Relaxed structures: F-43m SiC(100) on Fd-3m ZnGa2O4(100)

4 cells of SiC(100) on 1 of ZnGa2O4(100), with [011] along [011]; the film is strained by −4.3% and −4.3% in the plane and +3.0% along its normal. The learned potential PET-MAD placed the film on the substrate, for up to three pairs of terminations. DFT then relaxed up to 6 Å on each side of the interface, with the rest of the substrate held and the rest of the film rigid, and the same atoms of each slab alone.

The interface (36 C, 18 Ga, 36 O, 36 Si and 9 Zn atoms), relaxed in r2SCAN+rVV10:
135
Lattice="5.8848 0 0 0 5.8848 0 0 0 53.76" pbc="T T F"
O 1.332 3.342 7.211
O 4.409 5.254 7.599
Ga 5.814 4.226 7.683
Zn 2.412 2.984 8.679
Ga 4.343 5.882 9.4
O 5.83 1.241 9.529
O 2.846 1.336 9.617
O 0.041 4.487 9.615
Ga 1.335 0.024 9.845
O 2.821 4.586 9.755
Zn 5.871 2.815 10.682
O 4.246 0.009 11.56
O 1.597 0.03 11.723
Ga 2.969 1.47 11.712
Ga 2.954 4.426 11.713
O 1.618 2.926 11.797
O 4.271 2.94 11.797
Zn 5.804 0 12.757
O 2.942 1.605 13.692
O 2.942 4.279 13.692
Ga 1.471 2.942 13.787
Ga 4.414 2.942 13.787
O 0 1.605 13.882
O 0 4.279 13.882
Zn 2.942 0 14.827
O 1.337 2.942 15.773
O 4.548 2.942 15.773
Ga 0 1.471 15.867
Ga 0 4.414 15.867
O 1.337 0 15.962
O 4.548 0 15.962
Zn 2.942 2.942 16.908
Ga 1.471 0 17.948
Ga 4.414 0 17.948
O 0 1.337 17.853
O 0 4.548 17.853
O 2.942 1.337 18.043
O 2.942 4.548 18.043
Zn 0 2.942 18.988
O 1.605 0 19.934
O 4.279 0 19.934
Ga 2.942 1.471 20.029
Ga 2.942 4.414 20.029
O 1.605 2.942 20.124
O 4.279 2.942 20.124
Zn 0 0.053 21.081
O 2.942 1.645 21.998
O 2.942 4.225 21.992
Ga 1.427 2.92 22.127
Ga 4.458 2.92 22.127
O 0 1.625 22.227
O 0 4.333 22.234
Zn 2.943 5.877 22.877
O 1.315 3.009 24.117
O 4.57 3.009 24.117
Ga 0 4.53 24.187
O 1.437 0.039 24.286
O 4.448 0.039 24.286
Ga 0 1.586 24.642
Zn 2.943 3.058 25.196
Ga 2.943 5.817 25.499
C 0.001 1.457 26.544
C 2.943 4.345 26.641
O 2.943 1.444 26.73
O 0.001 4.391 26.781
Si 1.387 1.452 27.655
Si 4.499 1.452 27.655
Si 1.441 4.378 27.675
Si 4.445 4.378 27.675
C 1.473 2.908 28.786
C 4.413 2.908 28.786
C 1.471 5.865 28.776
C 4.415 5.865 28.776
Si 0.001 2.907 29.91
Si 2.943 2.916 29.905
Si 0.001 5.865 29.903
Si 2.943 5.86 29.897
C 0.001 1.443 31.028
C 2.943 1.444 31.018
C 0.001 4.387 31.014
C 2.943 4.389 31.019
Si 1.474 1.445 32.141
Si 4.413 1.445 32.141
Si 1.473 4.388 32.137
Si 4.413 4.388 32.137
C 1.472 2.916 33.255
C 4.414 2.916 33.255
C 1.472 5.859 33.255
C 4.414 5.859 33.255
Si 0.001 2.916 34.376
Si 2.943 2.916 34.376
Si 0.001 5.859 34.376
Si 2.943 5.859 34.376
C 0.001 1.445 35.497
C 2.943 1.445 35.497
C 0.001 4.388 35.497
C 2.943 4.388 35.497
Si 1.472 1.445 36.617
Si 4.414 1.445 36.617
Si 1.472 4.388 36.617
Si 4.414 4.388 36.617
C 1.472 2.916 37.738
C 4.414 2.916 37.738
C 1.472 5.859 37.738
C 4.414 5.859 37.738
Si 0.001 2.916 38.859
Si 2.943 2.916 38.859
Si 0.001 5.859 38.859
Si 2.943 5.859 38.859
C 0.001 1.445 39.979
C 2.943 1.445 39.979
C 0.001 4.388 39.979
C 2.943 4.388 39.979
Si 1.472 1.45 41.102
Si 4.414 1.441 41.101
Si 1.472 4.383 41.101
Si 4.414 4.392 41.102
C 1.473 2.916 42.225
C 4.415 2.916 42.204
C 1.472 5.858 42.204
C 4.416 5.859 42.225
Si 2.958 2.917 43.344
Si 5.873 2.916 43.344
Si 0.015 5.859 43.344
Si 2.93 5.859 43.344
C 0.002 1.446 44.455
C 2.945 1.445 44.455
C 0.003 4.387 44.455
C 2.944 4.388 44.455
Si 4.415 1.4 45.605
Si 1.474 1.489 45.608
Si 1.472 4.342 45.605
Si 4.416 4.431 45.608
C 4.41 2.915 46.562
C 1.468 5.858 46.562

The strained slab of F-43m SiC(100) alone (36 C and 36 Si atoms), relaxed in r2SCAN+rVV10:
72
Lattice="5.8848 0 0 0 5.8848 0 0 0 33.6" pbc="T T F"
C 2.945 4.034 6.851
C 0.001 0.867 7.084
Si 1.551 1.433 7.892
Si 4.336 1.433 7.891
Si 1.624 4.417 7.947
Si 4.266 4.417 7.947
C 1.448 2.918 9.025
C 4.44 2.918 9.025
C 1.494 5.861 9.079
C 4.394 5.862 9.079
Si 2.944 2.937 10.145
Si 0.002 2.908 10.16
Si 0.001 5.863 10.166
Si 2.944 5.868 10.212
C 0.002 1.445 11.289
C 2.944 1.471 11.289
C 0.002 4.385 11.281
C 2.944 4.388 11.296
Si 1.47 1.455 12.408
Si 4.418 1.455 12.408
Si 1.469 4.391 12.409
Si 4.419 4.391 12.409
C 1.473 2.923 13.525
C 4.415 2.923 13.525
C 1.473 5.865 13.525
C 4.415 5.865 13.525
Si 0.002 2.923 14.646
Si 2.944 2.923 14.646
Si 0.002 5.865 14.646
Si 2.944 5.865 14.646
C 0.002 1.452 15.766
C 2.944 1.452 15.766
C 0.002 4.394 15.766
C 2.944 4.394 15.766
Si 1.473 1.452 16.887
Si 4.415 1.452 16.887
Si 1.473 4.394 16.887
Si 4.415 4.394 16.887
C 1.473 2.923 18.008
C 4.415 2.923 18.008
C 1.473 5.865 18.008
C 4.415 5.865 18.008
Si 0.002 2.923 19.128
Si 2.944 2.923 19.128
Si 0.002 5.865 19.128
Si 2.944 5.865 19.128
C 0.002 1.452 20.249
C 2.944 1.452 20.249
C 0.002 4.394 20.249
C 2.944 4.394 20.249
Si 4.415 1.447 21.371
Si 1.473 1.456 21.371
Si 1.473 4.389 21.371
Si 4.415 4.399 21.371
C 1.474 2.923 22.495
C 4.416 2.922 22.473
C 1.473 5.865 22.473
C 4.417 5.865 22.495
Si 2.959 2.923 23.614
Si 5.874 2.923 23.614
Si 0.016 5.866 23.614
Si 2.931 5.865 23.614
C 0.003 1.452 24.725
C 2.946 1.452 24.724
C 0.003 4.394 24.724
C 2.945 4.395 24.725
Si 4.416 1.407 25.875
Si 1.474 1.495 25.878
Si 1.473 4.349 25.875
Si 4.417 4.438 25.878
C 4.411 2.922 26.831
C 1.468 5.864 26.831
